Relaxed crystal structures

Fe2B (I4/mcm), relaxed in revTPSS:
{"group": "I4/mcm", "cell": {"a": 5.004, "c": 4.189}, "sites": [["Fe", "8h", 0.1664, 0.6664, 0], ["B", "4a", 0, 0, 0.25]]}

Fe2As (Amm2), relaxed in r2SCAN:
{"group": "Amm2", "cell": {"a": 3.341, "b": 11.348, "c": 6.337}, "sites": [["Fe", "2a", 0, 0, 0], ["Fe", "2b", 0.5, 0, 0.3099], ["Fe", "4d", 0, 0.183, 0.3673], ["Fe", "4e", 0.5, 0.1358, 0.6892], ["As", "2a", 0, 0, 0.5951], ["As", "4e", 0.5, 0.1707, 0.056]]}

Fe2As (P-62m), relaxed in OFR2:
{"group": "P-62m", "cell": {"a": 6.009, "c": 3.511}, "sites": [["Fe", "3f", 0.2557, 0, 0], ["Fe", "3g", 0.5866, 0, 0.5], ["As", "2c", "1/3", "2/3", 0], ["As", "1b", 0, 0, 0.5]]}
